Relaxed structures: YNi2Zn

Shear strain was applied to YNi2Zn between [100] and [001]. The strain is the decrease of the right angle between them, in hundredths of a radian. Indices refer to the conventional cell of the ordered crystal (Pmma). Only the atoms relaxed in the strained cells.

YNi2Zn (Pmma), relaxed in PBEsol (VASP):
{"group": "Pmma", "cell": {"a": 4.878, "b": 3.91, "c": 6.513}, "sites": [["Ni", "2b", 0, 0.5, 0], ["Ni", "2e", 0.25, 0, 0.1163], ["Y", "2e", 0.25, 0, 0.7048], ["Zn", "2f", 0.25, 0.5, 0.3426]]}

YNi2Zn (Pmma), +1.2% shear strain between [100] and [001], relaxed in r2SCAN (VASP):
{"group": "P2/m", "cell": {"a": 4.918, "b": 3.932, "c": 6.58, "beta": 90.69}, "sites": [["Ni", "1b", 0, 0.5, 0], ["Ni", "1e", 0.5, 0.5, 0], ["Ni", "2m", 0.25, 0, 0.8842], ["Y", "2m", 0.252, 0, 0.2949], ["Zn", "2n", 0.2451, 0.5, 0.6617]]}

YNi2Zn (Pmma), +1.2% shear strain between [100] and [001], relaxed in PBEsol (VASP):
{"group": "P2/m", "cell": {"a": 4.878, "b": 3.91, "c": 6.513, "beta": 90.69}, "sites": [["Ni", "1b", 0, 0.5, 0], ["Ni", "1e", 0.5, 0.5, 0], ["Ni", "2m", 0.2499, 0, 0.8837], ["Y", "2m", 0.2519, 0, 0.2952], ["Zn", "2n", 0.2454, 0.5, 0.6574]]}

YNi2Zn (Pmma), +2.4% shear strain between [100] and [001], relaxed in r2SCAN (VASP):
{"group": "P2/m", "cell": {"a": 4.918, "b": 3.932, "c": 6.58, "beta": 91.38}, "sites": [["Ni", "1b", 0, 0.5, 0], ["Ni", "1e", 0.5, 0.5, 0], ["Ni", "2m", 0.2508, 0, 0.8841], ["Y", "2m", 0.2527, 0, 0.2948], ["Zn", "2n", 0.2429, 0.5, 0.6616]]}

YNi2Zn (Pmma), +2.4% shear strain between [100] and [001], relaxed in PBEsol (VASP):
{"group": "P2/m", "cell": {"a": 4.878, "b": 3.91, "c": 6.513, "beta": 91.38}, "sites": [["Ni", "1b", 0, 0.5, 0], ["Ni", "1e", 0.5, 0.5, 0], ["Ni", "2m", 0.25, 0, 0.8837], ["Y", "2m", 0.2536, 0, 0.2951], ["Zn", "2n", 0.2417, 0.5, 0.6572]]}

YNi2Zn (Pmma), +3.6% shear strain between [100] and [001], relaxed in r2SCAN (VASP):
{"group": "P2/m", "cell": {"a": 4.919, "b": 3.932, "c": 6.581, "beta": 92.06}, "sites": [["Ni", "1b", 0, 0.5, 0], ["Ni", "1e", 0.5, 0.5, 0], ["Ni", "2m", 0.2514, 0, 0.8839], ["Y", "2m", 0.2538, 0, 0.2946], ["Zn", "2n", 0.2401, 0.5, 0.6615]]}

YNi2Zn (Pmma), +3.6% shear strain between [100] and [001], relaxed in PBEsol (VASP):
{"group": "P2/m", "cell": {"a": 4.879, "b": 3.91, "c": 6.514, "beta": 92.06}, "sites": [["Ni", "1b", 0, 0.5, 0], ["Ni", "1e", 0.5, 0.5, 0], ["Ni", "2m", 0.2501, 0, 0.8835], ["Y", "2m", 0.2552, 0, 0.2949], ["Zn", "2n", 0.2379, 0.5, 0.6571]]}
